Computed properties of GaHfP2F (P-6m2)

This crystal was built from GaHfN2F (P-6m2; itself a randomly generated crystal) by replacing N by P.

Method
We optimised the atoms and lattice with plane-wave PBEsol in VASP, keeping the symmetry. We then ran the hybrid HSE06 (our DFT code) on the result. For comparison we relaxed it with the machine-learned potential PET-MAD-S 1.6 and r2SCAN+rVV10 (our DFT code).

Computing times, on virtual CPUs of a shared Intel Xeon (Granite Rapids) server
Method | k-points | One run
PBEsol (VASP) | 13×13×6 | not given
r2SCAN+rVV10 (our DFT code) | 13×13×6 | 85 s on 1 CPU
HSE06 (our DFT code) | 7×7×4 | 2.7 min on 1 CPU
PET-MAD-S 1.6 | n/a | under 1 s on 1 CPU
One run is the wall time to compute the 5-atom cell from scratch, at fixed geometry with those k-points, plus any analysis of its bands, orbitals and charges, which differs between methods.

The formation energy's elemental references include orthorhombic P.

Structure
{"space_group": "P-6m2 (No. 187)", "abc_angstrom": [3.797, 3.797, 7.448], "angles": [90, 90, 120], "sites": [["P", "2g", 0, 0, 0.3107], ["F", "1c", 0.3333, 0.6667, 0], ["Ga", "1a", 0, 0, 0], ["Hf", "1d", 0.3333, 0.6667, 0.5]]}

Hf has 6 P at 2.61 Å; Ga has 3 F at 2.19 and 2 P at 2.31 Å.

Stability
At 0 K, PET-MAD-S 1.6 finds it unstable against strain.

Properties
Property | Method and value
Band gap (eV) | PBEsol gives 0.00, HSE06 gives 0.43
Formation energy (eV/atom) | PBEsol gives −0.979, PET-MAD-S 1.6 gives −1.121, r2SCAN+rVV10 gives −1.126
Volume per atom (Å³) | PBEsol gives 18.60, PET-MAD-S 1.6 gives 18.76, r2SCAN+rVV10 gives 18.70

It has no band gap in PBEsol.